Relaxed structures: amorphous Ni71B29

A learned potential made each cell by melting and quenching, and DFT then relaxed it at 0 K.

A cell of the glass, with its volume free (B28Ni69), relaxed in r2SCAN:
97
Lattice="9.6179 0 0 0 9.6179 0 0 0 9.6179" pbc="T T T"
Ni 4.429 2.092 0.004
B 8.593 5.444 0.113
Ni 1.7 2.94 0.168
Ni 8.537 3.363 0.23
Ni 4.477 9.134 0.404
Ni 4.683 5.602 0.579
B 0.728 6.293 0.587
B 5.429 7.385 0.558
B 6.752 2.854 0.884
Ni 1.234 8.355 0.914
B 3.403 3.554 1.05
Ni 2.426 5.267 1.25
Ni 8.583 7.088 1.343
Ni 6.103 1.01 1.414
Ni 7.107 5.073 1.446
B 0.256 2.639 1.563
Ni 0.053 4.686 1.735
B 2.914 9.442 1.651
Ni 3.624 7.378 1.843
Ni 8.42 9.443 1.777
Ni 5.212 3.547 1.855
Ni 1.126 0.936 2.095
Ni 3.533 1.681 2.141
Ni 8.034 2.138 2.192
Ni 6.378 7.945 2.188
Ni 1.953 3.328 2.55
Ni 1.059 6.707 2.594
B 0.23 8.521 2.712
B 7.331 6.279 3.038
Ni 4.619 9.418 2.982
B 5.467 1.911 3.128
Ni 5.289 5.961 3.1
Ni 2.191 8.673 3.34
B 1.224 4.946 3.412
Ni 6.811 4.116 3.597
Ni 6.978 0.538 3.734
Ni 9.569 2.876 3.782
Ni 3.035 5.702 3.815
B 4.07 7.562 3.793
Ni 4.034 3.369 3.93
Ni 8.979 5.425 3.925
Ni 8.33 7.807 3.886
Ni 0.017 0.231 4.148
B 7.633 2.396 4.117
B 4.183 1.362 4.254
Ni 2.106 1.452 4.271
Ni 5.911 8.214 4.676
B 5.227 4.784 4.802
Ni 1.288 7.083 4.949
Ni 1.68 3.924 5.008
Ni 6.874 6.055 5.08
Ni 5.894 2.491 5.173
B 1.64 9.091 5.246
Ni 3.712 9.225 5.17
B 7.633 9.086 5.391
Ni 8.174 3.783 5.607
Ni 8.24 1.374 5.723
Ni 4.425 6.595 5.701
B 0.401 2.563 5.754
Ni 3.466 1.933 6.047
Ni 9.408 8.507 6.114
Ni 3.816 4.264 6.164
Ni 9.09 6.043 6.217
Ni 1.179 0.888 6.525
B 4.959 8.405 6.501
Ni 6.088 0.472 6.561
B 0.23 4.256 6.707
Ni 6.028 4.591 6.736
Ni 1.884 5.55 6.729
Ni 2.66 7.936 6.833
Ni 6.875 7.896 6.959
B 7.097 2.82 7.069
B 7.282 6.076 7.076
B 0.864 7.138 7.163
Ni 1.768 3.131 7.277
Ni 5.157 2.462 7.5
B 3.733 5.814 7.465
Ni 9.124 2.446 7.635
Ni 3.946 0.241 7.706
Ni 8.304 0.037 7.798
Ni 8.116 4.574 7.903
B 3.128 2.106 8.149
Ni 4.64 7.395 8.232
Ni 0.934 8.859 8.25
Ni 8.937 7.078 8.471
Ni 3.48 4.217 8.631
B 5.651 0.501 8.701
Ni 7.093 1.765 8.811
Ni 0.694 4.848 8.771
B 2.863 8.543 8.837
Ni 2.337 6.655 8.922
Ni 6.744 6.313 9.027
Ni 6.01 3.976 9.115
Ni 2.373 0.712 9.533
Ni 6.873 8.716 9.507
Ni 9.51 1.142 9.611
B 8.944 8.819 9.554

A cell of the glass, with its volume free (B30Ni73), relaxed in r2SCAN:
103
Lattice="9.8031 0 0 0 9.8031 0 0 0 9.8031" pbc="T T T"
B 0.449 0.389 0.243
Ni 6.253 3.654 0.337
B 7.293 7.536 0.295
B 5.534 8.214 0.347
Ni 6.813 0.203 0.4
Ni 4.746 1.824 0.351
Ni 3.677 7.258 0.351
Ni 9.796 6.543 0.595
Ni 4.048 4.849 0.723
B 7.672 2.285 0.79
Ni 2.713 2.837 0.92
B 3.39 0.478 1.135
Ni 7.551 5.687 1.085
Ni 0.262 2.764 1.215
B 1.865 7.062 1.224
Ni 1.573 4.903 1.357
B 9.443 4.802 1.57
Ni 0.457 8.644 1.633
Ni 8.673 0.831 1.793
B 4.677 3.236 1.831
Ni 1.574 0.875 1.898
Ni 5.047 9.449 1.889
Ni 5.6 7.066 2
Ni 7.752 8.282 2.06
Ni 6.324 2.031 2.269
Ni 8.118 3.597 2.346
Ni 2.803 8.639 2.279
Ni 5.82 4.737 2.523
Ni 3.334 6.314 2.507
B 1.64 2.753 2.635
B 6.955 0.247 2.725
Ni 3.821 1.593 2.753
Ni 3.149 3.98 2.985
Ni 1.052 6.701 3.045
Ni 8.654 5.952 3.101
B 9.309 7.981 3.176
Ni 9.684 1.97 3.537
B 4.393 7.702 3.541
Ni 0.666 4.279 3.568
B 7.312 4.54 3.899
Ni 6.132 8.696 3.855
Ni 0.929 9.245 3.907
Ni 5.025 3.186 4.118
B 2.358 5.44 4.143
Ni 6.641 6.441 4.218
Ni 8.334 9.655 4.309
Ni 2.065 1.795 4.365
Ni 3.792 9.54 4.358
Ni 5.828 1.097 4.541
Ni 4.377 5.615 4.495
Ni 7.732 2.682 4.625
Ni 2.631 7.419 4.706
Ni 9.275 7.41 5.031
B 3.888 1.698 5.082
B 0.33 1.06 5.177
B 7.314 8.058 5.333
Ni 2.901 3.793 5.396
Ni 8.621 4.943 5.419
Ni 6.248 4.436 5.567
Ni 1.109 5.532 5.668
Ni 5.02 7.767 5.655
B 0.101 9.249 5.859
Ni 2.025 9.802 5.938
Ni 0.435 3.02 5.951
B 6.707 1.93 6.167
B 5.188 5.93 6.277
Ni 6.659 9.611 6.348
B 3.235 8.29 6.36
Ni 4.894 2.645 6.542
Ni 8.615 1.251 6.583
Ni 7.035 6.567 6.608
Ni 4.327 0.229 6.784
Ni 3.25 5.735 6.767
B 9.27 6.436 6.789
Ni 1.265 7.721 6.882
Ni 2.557 2.001 6.982
B 1.893 4.118 7.133
Ni 8.646 8.393 7.085
Ni 7.554 3.454 7.293
B 9.32 2.81 7.736
Ni 0.034 4.836 7.716
Ni 5.404 4.698 7.78
Ni 0.606 0.207 7.867
Ni 4.207 7.578 7.898
B 2.694 9.213 7.859
B 7.72 0.09 8.155
Ni 6.254 1.5 8.191
B 4.157 1.732 8.243
B 0.261 6.963 8.429
Ni 6.485 8.366 8.39
Ni 3.402 3.683 8.461
Ni 8.152 6.431 8.641
B 3.931 5.732 8.719
Ni 1.134 2.982 8.754
B 7.072 4.819 8.774
Ni 1.954 5.759 8.945
Ni 8.769 1.495 9.14
Ni 4.375 9.53 9.219
Ni 2.358 0.944 9.289
Ni 1.583 8.271 9.315
Ni 5.773 6.261 9.479
Ni 8.849 8.762 9.469
Ni 8.622 3.916 9.572

A cell of the glass, with its volume free (B28Ni69), relaxed in r2SCAN:
97
Lattice="9.6139 0 0 0 9.6139 0 0 0 9.6139" pbc="T T T"
B 3.256 5.429 0.24
Ni 5.098 4.508 0.348
Ni 7.603 8.313 0.338
Ni 5.539 0.538 0.544
B 8.387 4.591 0.468
Ni 1.255 1.979 0.641
Ni 3.422 8.939 0.574
Ni 7.111 2.664 0.732
Ni 6.753 6.067 0.708
B 4.866 2.499 0.783
B 9.605 8.019 0.751
B 7.652 0.705 0.966
Ni 2.939 3.569 1.022
Ni 1.642 6.711 1.225
Ni 4.273 6.906 1.28
Ni 0.488 4.264 1.548
Ni 1.408 9.253 1.687
B 3.836 5.086 1.903
Ni 8.831 6.558 1.935
Ni 3.815 1.324 2.142
B 4.749 9.098 2.118
Ni 8.917 1.897 2.245
Ni 7.788 4.381 2.296
Ni 6.443 7.929 2.35
Ni 8.686 9.101 2.295
B 2.897 8.129 2.386
Ni 5.369 3.293 2.501
Ni 6.549 0.911 2.62
Ni 1.655 2.334 2.898
B 0.815 5.581 2.997
B 7.161 6.119 3.024
B 7.224 2.702 3.117
Ni 5.272 5.632 3.095
B 0.718 0.702 3.17
Ni 2.847 6.35 3.264
Ni 3.215 4.024 3.438
Ni 0.693 7.577 3.461
B 4.785 0.4 3.737
B 8.071 7.728 3.658
Ni 4.49 7.975 3.791
Ni 9.594 3.665 3.965
Ni 2.238 9.218 4.177
Ni 8.761 5.783 4.264
Ni 6.79 4.274 4.441
Ni 9.187 0.046 4.521
Ni 3.367 1.763 4.516
Ni 5.68 2.018 4.532
B 4.817 3.81 4.531
Ni 6.792 9.183 4.587
Ni 8.038 1.982 4.737
B 1.741 3.381 4.697
Ni 6.604 6.788 4.893
Ni 1.584 5.45 4.985
Ni 1.07 1.685 5.305
B 1.13 7.454 5.33
Ni 4.529 5.683 5.426
Ni 8.789 7.736 5.562
Ni 4.519 9.492 5.666
Ni 3.256 3.792 5.835
B 4.988 7.58 5.793
Ni 2.98 7.438 6.038
B 2.607 0.566 6.058
B 6.584 5.214 6.181
B 7.94 9.505 6.239
Ni 8.275 3.798 6.383
Ni 6.424 1.268 6.548
Ni 5.602 3.627 6.471
Ni 1.043 9.01 6.513
B 2.763 5.496 6.828
Ni 3.929 1.81 6.916
Ni 1.117 3.767 6.851
Ni 6.393 8.371 6.939
Ni 8.919 1.399 6.973
Ni 7.988 6.192 6.993
Ni 0.9 6.485 7.116
B 9.332 4.912 7.726
Ni 5.503 6.022 7.7
Ni 1.526 1.437 7.765
B 7.466 2.558 7.813
Ni 8.686 8.451 7.831
Ni 3.294 9.185 7.787
B 5.138 0.435 8.037
Ni 3.564 4.109 8.15
Ni 3.211 6.729 8.419
Ni 5.578 2.495 8.528
Ni 7.208 4.445 8.484
B 7.038 7.078 8.516
Ni 7.259 0.667 8.578
B 1.923 3.086 8.755
Ni 9.265 3.153 8.813
Ni 1.287 8.144 8.864
Ni 1.453 4.989 9.008
Ni 5.308 8.078 8.993
Ni 3.46 1.628 9.241
Ni 9.005 6.348 9.176
B 1.902 0.315 9.37
Ni 9.383 0.346 9.573

A cell of the glass, with its volume free (B30Ni73), relaxed in r2SCAN:
103
Lattice="9.8143 0 0 0 9.8143 0 0 0 9.8143" pbc="T T T"
Ni 1.414 2.955 -0.001
Ni 4.609 4.956 0.033
Ni 2.977 8.139 0.102
B 0.122 1.452 0.182
Ni 4.682 1.731 0.327
Ni 6.76 3.749 0.449
Ni 5.175 8.996 0.532
Ni 2.353 5.157 0.719
Ni 2.331 0.676 0.837
B 9.343 8.161 0.771
Ni 7.429 8.562 0.857
Ni 9.338 3.857 1.109
Ni 8.711 6.261 1.088
Ni 6.907 1.303 1.159
Ni 9.147 0.288 1.562
Ni 4.556 6.811 1.608
B 5.87 5.262 1.654
Ni 1.258 8.348 1.716
B 2.543 6.912 1.832
Ni 3.129 2.908 1.964
B 1.417 3.958 2.001
Ni 0.836 2.019 2.334
B 5.538 8.564 2.338
Ni 4.817 0.902 2.41
Ni 5.547 3.27 2.406
Ni 6.824 6.925 2.47
Ni 7.571 4.644 2.616
Ni 3.499 8.787 2.602
B 2.763 0.899 2.702
Ni 0.676 5.742 2.652
Ni 8.305 2.326 2.861
Ni 9.075 7.98 2.861
B 9.724 3.767 2.995
Ni 3.06 5.308 3.066
Ni 7.12 9.575 3.16
B 6.42 1.686 3.308
B 8.588 6.174 3.359
Ni 1.188 9.763 3.485
B 9.174 0.692 3.575
B 3.992 3.619 3.654
Ni 5.376 5.288 3.778
Ni 2.025 7.452 3.829
B 7.154 3.354 4.131
Ni 5.331 7.816 4.108
Ni 1.487 3.786 4.16
Ni 3.088 1.886 4.304
Ni 5.174 0.329 4.58
Ni 8.907 4.475 4.599
Ni 5.404 2.729 4.773
B 1.969 5.685 4.753
Ni 7.449 6.902 4.911
Ni 8.787 8.993 4.945
Ni 7.666 1.345 5.009
Ni 0.037 6.75 4.971
B 1.009 8.711 5.15
B 6.69 8.974 5.112
Ni 2.977 9.326 5.18
Ni 3.745 6.589 5.294
Ni 0.455 1.03 5.454
Ni 3.564 4.215 5.489
B 5.645 6.326 5.625
Ni 6.73 4.561 5.698
B 5.933 0.517 6.338
Ni 1.939 2.688 6.32
Ni 1.906 7.402 6.324
Ni 1.21 5.024 6.442
Ni 5.099 8.441 6.421
Ni 4.246 1.566 6.518
Ni 9.186 3.098 6.522
B 8.597 7.533 6.533
B 2.266 0.828 6.559
B 5.185 3.533 6.57
B 8.743 1.109 6.884
Ni 8.732 5.601 6.884
Ni 0.175 8.934 7.049
Ni 7.499 9.255 6.978
Ni 6.876 2.117 7.137
Ni 4.831 5.41 7.248
Ni 6.757 6.86 7.278
B 0.535 6.613 7.627
Ni 3.032 9.17 7.652
B 0.898 3.401 7.812
Ni 0.591 1.414 7.946
Ni 6.976 4.467 8.017
Ni 2.819 4.087 8.091
Ni 5.62 0.328 8.336
Ni 2.784 6.341 8.271
B 1.606 7.972 8.256
Ni 5.071 3.146 8.416
Ni 2.929 1.663 8.457
Ni 4.824 7.455 8.622
Ni 8.618 7.604 8.672
Ni 0.227 4.93 8.791
B 6.637 8.361 8.812
Ni 8.633 2.836 8.901
Ni 8.214 0.498 9.006
B 6.631 2.014 9.144
B 3.788 0.13 9.333
Ni 0.662 9.321 9.415
B 8.197 4.904 9.499
Ni 6.638 6.296 9.736
Ni 0.909 6.894 9.744
B 3.465 3.274 9.758

A cell of the glass, with its volume free (B28Ni69), relaxed in r2SCAN:
97
Lattice="9.611 0 0 0 9.611 0 0 0 9.611" pbc="T T T"
B 8.556 1.544 0.187
Ni 0.263 3.118 0.16
B 4.528 1.182 0.314
Ni 4.827 3.177 0.261
B 3.692 7.739 0.398
Ni 0.704 0.724 0.464
B 8.256 4.217 0.479
Ni 2.379 3.908 0.721
Ni 5.227 6.341 0.709
Ni 1.519 8.161 0.777
Ni 7.564 6.033 1.049
Ni 2.651 6.217 0.978
Ni 7.139 2.633 1.118
Ni 0.353 5.418 1.082
B 5.211 8.418 1.089
Ni 8.097 0.048 1.388
B 1.636 2.238 1.43
Ni 3.453 9.453 1.384
B 6.051 4.418 1.477
Ni 5.681 0.67 1.896
B 0.362 9.154 2.041
Ni 3.655 2.179 2.139
Ni 4.098 4.637 2.16
Ni 9.102 7.466 2.213
Ni 9.268 2.096 2.349
B 1.965 5.11 2.369
Ni 6.627 7.902 2.408
Ni 8.189 4.23 2.503
Ni 4.176 7.386 2.541
Ni 1.675 0.764 2.763
B 7.393 1.359 2.796
Ni 1.663 3.359 3.111
B 7.957 6.181 3.119
Ni 5.884 3.019 3.165
Ni 6.023 5.569 3.185
Ni 1.662 8.062 3.399
B 4.709 1.314 3.598
Ni 0.405 5.598 3.567
Ni 8.959 0.065 3.75
Ni 2.882 5.989 3.857
B 5.418 7.758 4.042
B 9.484 3.675 4.076
Ni 3.942 9.116 4.081
Ni 6.417 0.146 4.151
Ni 7.949 2.345 4.44
Ni 2.956 1.658 4.523
Ni 3.919 3.944 4.536
B 1.424 0.109 4.626
Ni 7.812 4.849 4.697
Ni 7.189 7.183 4.718
Ni 0.643 2.077 5.045
B 5.816 4.281 5.01
Ni 9.461 7.538 4.967
B 1.517 6.433 5.158
Ni 1.574 4.412 5.327
Ni 5.007 6.197 5.295
B 7.852 8.965 5.324
Ni 5.175 2.057 5.375
Ni 2.047 8.256 5.91
B 8.65 6.004 6.087
Ni 5.672 8.438 6.101
Ni 9.547 0.073 6.173
B 1.909 0.928 6.242
Ni 3.771 0.258 6.404
Ni 6.912 3.253 6.36
Ni 9.22 3.975 6.423
Ni 3.045 5.974 6.424
Ni 7.043 0.837 6.505
B 8.675 2.01 6.482
Ni 2.765 2.745 6.568
Ni 6.882 5.604 6.768
B 3.864 7.861 6.75
Ni 4.783 4.138 6.963
Ni 0.673 6.524 7.057
Ni 7.98 7.803 7.076
Ni 0.709 2.041 7.605
B 0.317 8.39 7.692
B 6.449 9.106 7.828
Ni 4.551 1.818 7.859
Ni 5.222 6.836 7.881
Ni 1.594 4.406 7.97
Ni 1.837 9.562 8.022
B 6.071 2.921 8.115
Ni 8.039 2.762 8.34
Ni 8.591 0.177 8.392
B 3.289 3.381 8.389
Ni 2.668 7.362 8.357
Ni 8.831 5.187 8.465
B 7.239 6.473 8.598
Ni 4.508 9.072 8.666
Ni 3.761 5.214 8.808
Ni 6.48 4.633 9.019
Ni 6.415 1.047 9.101
B 1.192 6.098 9.052
Ni 9.151 7.468 9.268
Ni 2.717 1.734 9.387
Ni 6.784 8.167 9.493

A cell of the glass, with its volume free (B30Ni73), relaxed in r2SCAN:
103
Lattice="9.8078 0 0 0 9.8078 0 0 0 9.8078" pbc="T T T"
Ni 5.632 6.091 0.106
B 5.082 8.052 0.074
B 3.055 3.617 0.236
B 2.279 0.395 0.402
B 8.575 3.305 0.462
Ni 9.447 5.453 0.513
Ni 1.836 8.194 0.472
B 7.642 6.497 0.568
Ni 0.995 3.404 0.692
B 3.934 5.254 0.791
Ni 2.017 5.799 0.814
Ni 9.094 7.974 0.816
Ni 3.989 9.471 1.022
Ni 7.166 4.609 1.108
B 5.106 1.283 1.224
Ni 6.856 2.221 1.261
Ni 4.926 3.595 1.267
Ni 3.086 1.895 1.414
Ni 3.934 7.151 1.48
Ni 7.81 0.009 1.64
Ni 9.293 1.693 1.597
Ni 6.359 7.956 1.625
B 0.871 4.9 2.241
Ni 1.111 9.757 2.201
Ni 2.808 4.163 2.32
Ni 8.951 3.835 2.389
B 2.62 8.293 2.449
Ni 8.091 6.453 2.493
Ni 0.841 7.023 2.479
Ni 5.457 5.624 2.555
B 6.264 3.56 2.753
Ni 1.252 2.374 3.002
Ni 5.216 1.697 3.119
Ni 3.149 0.397 3.344
B 3.244 2.53 3.419
B 6.268 7.287 3.441
B 9.599 1.068 3.516
Ni 7.584 2.016 3.491
Ni 3.065 6.177 3.51
Ni 9.072 8.858 3.479
Ni 4.422 8.211 3.69
Ni 6.687 9.335 3.798
Ni 4.627 3.927 4.044
Ni 9.663 5.29 3.975
Ni 7.187 4.619 4.098
B 0.04 7.219 4.266
Ni 1.826 8.346 4.312
B 4.906 0.198 4.551
Ni 2.161 3.835 4.741
Ni 7.782 7.032 4.72
Ni 9.461 2.939 4.75
Ni 5.318 6.246 4.893
Ni 1.323 0.934 5.047
Ni 8.6 0.741 5.234
Ni 3.742 1.787 5.157
B 7.454 2.976 5.222
B 3.335 7.186 5.195
Ni 1.474 6.17 5.316
B 7.779 8.846 5.548
Ni 6.186 1.418 5.648
B 0.422 4.492 5.735
Ni 9.726 8.37 5.873
Ni 5.85 8.47 5.865
Ni 3.473 9.199 5.861
B 6.865 5.866 6.098
Ni 5.879 4.06 6.202
Ni 8.341 4.604 6.255
Ni 3.618 5.518 6.408
B 1.535 9.354 6.504
B 1.925 4.624 6.609
B 2.418 1.229 6.813
B 4.127 7.452 6.806
Ni 0.963 2.869 6.852
Ni 8.079 2.348 6.95
Ni 3.381 3.159 6.964
Ni 7.945 7.273 7.024
Ni 2.119 7.511 7.062
Ni 0.158 0.706 7.323
Ni 4.49 0.974 7.31
Ni 0.226 5.916 7.45
Ni 7.544 9.697 7.432
B 5.254 2.791 7.521
Ni 5.614 6.393 7.481
B 6.426 1.464 7.949
Ni 4.925 8.687 8.082
Ni 0.169 8.261 8.31
Ni 2.593 9.524 8.287
Ni 9.237 3.833 8.5
Ni 2.032 4.686 8.549
Ni 7.522 5.468 8.52
Ni 4.479 4.434 8.678
B 0.28 2.161 8.771
Ni 6.673 3.322 8.816
Ni 2.214 2.015 8.86
B 1.403 6.703 8.91
Ni 3.527 6.833 8.882
B 8.858 6.808 8.911
Ni 7.063 7.905 9.078
Ni 8.21 1.544 9.184
Ni 4.602 2.082 9.32
B 8.299 9.413 9.452
Ni 6.157 0.232 9.669
Ni 0.423 0.377 9.685
